Relaxed crystal structures

LiRhSb (P4/nmm), relaxed in r2SCAN:
{"group": "P4/nmm", "origin": 2, "cell": {"a": 4.147, "c": 6.397}, "sites": [["Li", "2c", 0.25, 0.25, 0.2937], ["Rh", "2a", 0.75, 0.25, 0], ["Sb", "2c", 0.25, 0.25, 0.747]]}

Li2PdSb (P63/mmc), relaxed in r2SCAN:
{"group": "P6_3/mmc", "cell": {"a": 4.49, "c": 8.69}, "sites": [["Sb", "2c", "1/3", "2/3", 0.25], ["Pd", "2b", 0, 0, 0.25], ["Li", "4f", "1/3", "2/3", 0.5866]]}

K2Li3Sb (P-3m1), relaxed in r2SCAN:
{"group": "P-3m1", "cell": {"a": 4.703, "c": 23.447}, "sites": [["Sb", "2d", "1/3", "2/3", 0.0919], ["Li", "2c", 0, 0, 0.0888], ["Li", "2d", "2/3", "1/3", 0.0284], ["Li", "2d", "2/3", "1/3", 0.1404], ["K", "2d", "1/3", "2/3", 0.2542], ["K", "2d", "2/3", "1/3", 0.4178]]}

K7Li8Sb3 (P-3m1), relaxed in r2SCAN:
{"group": "P-3m1", "cell": {"a": 4.683, "c": 36.824}, "sites": [["Sb", "1a", 0, 0, 0], ["Li", "2d", "1/3", "2/3", 0.0288], ["Li", "2d", "2/3", "1/3", 0.0456], ["Li", "2c", 0, 0, 0.0801], ["Sb", "2d", "1/3", "2/3", 0.1052], ["Li", "2d", "2/3", "1/3", 0.1181], ["K", "2c", 0, 0, 0.1794], ["K", "2d", "1/3", "2/3", 0.2872], ["K", "2d", "2/3", "1/3", 0.3938], ["K", "1b", 0, 0, 0.5]]}

K5Li5Sb2 (P-3m1), relaxed in r2SCAN:
{"group": "P-3m1", "cell": {"a": 4.685, "c": 25.329}, "sites": [["Li", "1a", 0, 0, 0], ["Li", "2d", "1/3", "2/3", 0.0406], ["Sb", "2d", "2/3", "1/3", 0.0771], ["Li", "2c", 0, 0, 0.1006], ["K", "2d", "1/3", "2/3", 0.1861], ["K", "2d", "2/3", "1/3", 0.3427], ["K", "1b", 0, 0, 0.5]]}

Na5Li5Sb2 (P-3m1), relaxed in r2SCAN:
{"group": "P-3m1", "cell": {"a": 4.71, "c": 15.655}, "sites": [["Li", "1a", 0, 0, 0], ["Li", "2d", "1/3", "2/3", 0.0606], ["Sb", "2d", "2/3", "1/3", 0.1237], ["Li", "2c", 0, 0, 0.1724], ["Na", "2d", "1/3", "2/3", 0.255], ["Na", "2d", "2/3", "1/3", 0.3695], ["Na", "1b", 0, 0, 0.5]]}

K5Li5Sb2 (R-3m), relaxed in r2SCAN:
{"group": "R-3m", "cell": {"a": 4.686, "c": 76.096}, "sites": [["Li", "3a", 0, 0, 0], ["Li", "6c", 0, 0, 0.3468], ["Sb", "6c", 0, 0, 0.6923], ["Li", "6c", 0, 0, 0.0335], ["K", "6c", 0, 0, 0.3953], ["K", "6c", 0, 0, 0.1148], ["K", "3b", 0, 0, 0.5]]}

K2Li5Sb2 (P-3m1), relaxed in PBEsol:
{"group": "P-3m1", "cell": {"a": 4.634, "c": 13.337}, "sites": [["Li", "1a", 0, 0, 0], ["Li", "2d", "1/3", "2/3", 0.0761], ["Sb", "2d", "2/3", "1/3", 0.1445], ["Li", "2c", 0, 0, 0.1903], ["K", "2d", "1/3", "2/3", 0.3502]]}

K2Li3Sb (P3m1), relaxed in r2SCAN:
{"group": "P3m1", "cell": {"a": 4.662, "c": 22.819}, "sites": [["Li", "1a", 0, 0, 0], ["Li", "1b", "1/3", "2/3", 0.0509], ["Sb", "1c", "2/3", "1/3", 0.0903], ["Li", "1a", 0, 0, 0.1152], ["K", "1b", "1/3", "2/3", 0.2142], ["K", "1c", "2/3", "1/3", 0.3868], ["K", "1a", 0, 0, 0.5603], ["K", "1b", "1/3", "2/3", 0.7365], ["Li", "1c", "2/3", "1/3", 0.8529], ["Li", "1a", 0, 0, 0.8788], ["Sb", "1b", "1/3", "2/3", 0.918], ["Li", "1c", "2/3", "1/3", 0.9682]]}

K5Li5Sb2 (P3m1), relaxed in r2SCAN:
{"group": "P3m1", "cell": {"a": 4.684, "c": 25.392}, "sites": [["Li", "1a", 0, 0, 0], ["Li", "1b", "1/3", "2/3", 0.0405], ["Sb", "1c", "2/3", "1/3", 0.0769], ["Li", "1a", 0, 0, 0.1003], ["K", "1b", "1/3", "2/3", 0.1858], ["K", "1a", 0, 0, 0.3431], ["K", "1b", "1/3", "2/3", 0.5], ["K", "1a", 0, 0, 0.6569], ["K", "1c", "2/3", "1/3", 0.8142], ["Li", "1a", 0, 0, 0.8997], ["Sb", "1b", "1/3", "2/3", 0.9231], ["Li", "1c", "2/3", "1/3", 0.9595]]}

K6Li8Sb3 (P-3m1), relaxed in r2SCAN:
{"group": "P-3m1", "cell": {"a": 4.679, "c": 33.025}, "sites": [["Sb", "1a", 0, 0, 0], ["Li", "2d", "1/3", "2/3", 0.032], ["Li", "2d", "2/3", "1/3", 0.051], ["Li", "2c", 0, 0, 0.0894], ["Sb", "2d", "1/3", "2/3", 0.1173], ["Li", "2d", "2/3", "1/3", 0.1318], ["K", "2c", 0, 0, 0.2001], ["K", "2d", "1/3", "2/3", 0.3208], ["K", "2d", "2/3", "1/3", 0.4407]]}
